Relaxed structures from a DFT study of perovskite NaTaO3; (001) film at +3% biaxial strain

They can include metastable forms, forms that only their symmetry keeps from distorting, and reference structures, such as a clean host or a free molecule. Many lattices were held, and may come from another functional. Learned potentials proposed many of the starting structures, and made any amorphous part.

A crystal, started in the perovskite structure (NaTaO3), loosely relaxed in PBEsol while clamped as a (001) film:
{"group": "Cm", "cell": {"a": 8.014, "b": 7.709, "c": 8.014, "beta": 90.0}, "sites": [["Na", "2a", 0.009, 0.5, 0.4916], ["Na", "2a", 0.0136, 0, 0.9929], ["Na", "2a", 0.0178, 0, 0.4954], ["Na", "2a", 0.4938, 0, 0.9953], ["O", "2a", 0.2022, 0.5, 0.2307], ["O", "2a", 0.2076, 0.5, 0.7894], ["O", "2a", 0.2709, 0, 0.2904], ["O", "2a", 0.2726, 0, 0.7297], ["O", "4b", 0.2396, 0.2797, 0.5065], ["O", "4b", 0.248, 0.2199, 0.0067], ["O", "4b", 0.4919, 0.2842, 0.2555], ["O", "4b", 0.4936, 0.2831, 0.7557], ["Ta", "4b", 0.2552, 0.2512, 0.2456], ["Ta", "4b", 0.2559, 0.254, 0.7453]]}

A crystal, started in the perovskite structure (NaTaO3), loosely relaxed in PBEsol while clamped as a (001) film:
{"group": "Cmc2_1", "cell": {"a": 7.707, "b": 8.014, "c": 8.014}, "sites": [["Na", "4a", 0, 0.0058, 0.5176], ["Na", "4a", 0, 0.4988, 0.0144], ["O", "4a", 0, 0.2132, 0.7794], ["O", "4a", 0, 0.232, 0.2079], ["O", "8b", 0.2142, 0.2462, 0.4977], ["O", "8b", 0.2223, 0.4957, 0.7483], ["Ta", "8b", 0.249, 0.2452, 0.2612]]}

A crystal, started in the perovskite structure (4 Na, 12 O and 4 Ta atoms), relaxed in PBEsol while clamped as a (001) film:
20
Lattice="4.0061 -0.0011 3.8536 -4.0083 -0.0011 3.8536 0 -8.0144 0" pbc="T T T"
O -0.06 -6.029 1.629
O -2.043 -4.034 2.109
O -0.061 -2.009 2.108
O 1.964 -0.026 2.109
Na -3.934 -7.887 3.791
Na 0.093 -7.906 3.791
O -1.858 -6.329 3.794
O 1.652 -5.83 3.794
Na -3.915 -3.899 3.791
Na 0.073 -3.88 3.791
O 2.149 -2.322 3.794
O -2.355 -1.823 3.794
O -2.057 -4.035 5.481
O -0.062 -2.023 5.482
O 1.951 -0.027 5.481
Ta -1.965 -5.937 5.72
Ta 2.043 -5.937 5.721
Ta -1.964 -1.93 5.721
Ta 2.043 -1.93 5.72
O -0.062 -6.017 5.961

A crystal, started in the perovskite structure (4 Na, 12 O and 4 Ta atoms), relaxed in r2SCAN+rVV10 while clamped as a (001) film:
20
Lattice="3.9744 -0.0091 3.8291 -3.9923 -0.0091 3.8291 0 -7.9667 0" pbc="T T T"
O -0.06 -6.029 1.578
O -1.992 -4.009 2.148
O -0.061 -1.957 2.15
O 1.991 -0.026 2.148
Na 0.089 -7.886 3.746
Na -3.895 -3.903 3.746
Na 0.047 -3.864 3.747
O -1.805 -6.339 3.775
O 1.591 -5.755 3.775
O 2.178 -2.356 3.775
O -2.392 -1.772 3.775
O -2.09 -4.018 5.409
O -0.069 -2.055 5.407
O 1.893 -0.034 5.409
Ta -1.97 -5.917 5.685
Ta 2.016 -5.919 5.685
Ta -1.967 -1.936 5.685
Ta 2.014 -1.933 5.685
O -0.07 -5.95 5.979
Na 0.038 -7.856 7.576

A crystal, started in the perovskite structure (4 Na, 12 O and 4 Ta atoms), relaxed in LDA while clamped as a (001) film:
20
Lattice="3.96 -0.0019 3.8095 -3.9639 -0.0019 3.8095 0 -7.9239 0" pbc="T T T"
O -0.051 -5.957 1.558
O -2.011 -3.979 2.138
O -0.051 -1.977 2.137
O 1.951 -0.017 2.138
Na 0.096 -7.844 3.745
Na -3.866 -3.882 3.745
Na 0.045 -3.832 3.745
O -1.782 -6.306 3.751
O 1.585 -5.709 3.751
O 2.18 -2.344 3.751
O -2.377 -1.747 3.751
O -2.031 -3.981 5.367
O -0.053 -1.997 5.368
O 1.931 -0.019 5.367
Ta -1.954 -5.881 5.655
Ta 2.009 -5.881 5.655
Ta -1.953 -1.919 5.655
Ta 2.008 -1.919 5.655
O -0.053 -5.94 5.946
Na 0.043 -7.796 7.555
